Computed properties of BeCu2PbSe4 (Ama2)

This crystal was derived from BeCu2GeSe4 (I-42m; itself a constructed crystal) by replacing Ge by Pb, then rearranging the Be and Cu atoms into a pattern of space group Ama2.

Method
The geometry is from r2SCAN (VASP, 500 eV cutoff) under symmetry constraints. Single-point runs followed with the hybrid HSE06 (VASP). Values from PBEsol (VASP) follow a separate relaxation.

Computing times, on virtual CPUs of a shared Intel Xeon server
Method | k-points | One run
r2SCAN (VASP) | 5×5×4 | not given
r2SCAN (GPAW) | 5×5×4 | 15 min on 8 CPUs
PBEsol (VASP) | 5×5×4 | not given
HSE06 (VASP) | 6×6×4 | not given
One run is the wall time to compute the 16-atom cell from scratch, at fixed geometry with those k-points, plus any analysis of its bands, orbitals and charges, which differs between methods. HSE06 (VASP) takes its exact exchange from every second k-point along each axis.

HSE06 tends to make a metal's bands too wide and its moments too large, so a GGA is often nearer to measurement. The density of states is a broadened average over interpolated bands, and can be 20% or more from the value at the Fermi level itself.

Structure
{"space_group": "Ama2 (No. 40)", "abc_angstrom": [7.945, 7.975, 11.382], "angles": [90, 90, 90], "sites": [["Cu", "4b", 0.25, 0.2479, 0.7516], ["Be", "4a", 0, 0, 0.9985], ["Cu", "4a", 0, 0, 0.4991], ["Pb", "4b", 0.25, 0.2672, 0.2488], ["Se", "4b", 0.75, 0.0204, 0.1093], ["Se", "4b", 0.25, 0.0359, 0.6077], ["Se", "8c", 0.0254, 0.2393, 0.8925]]}

Properties
Property | Method and value
Formation energy (eV/atom) | r2SCAN gives −0.404, PBEsol gives −0.296
Volume per atom (Å³) | r2SCAN gives 22.54, PBEsol gives 22.05
Density of states within 0.4 eV of E_F (states/eV per atom) | r2SCAN gives 0.40, HSE06 gives 0.19, PBEsol gives 0.42

It has no band gap in r2SCAN, and the states at the Fermi level are mainly Se p and Cu d. It has none in HSE06 either.

Stability
At 0 K, the machine-learned potential MACE-MPA-0 finds no imaginary vibration at the zone centre. In r2SCAN another ordering, of space group Fmm2, lies 23 meV/atom lower.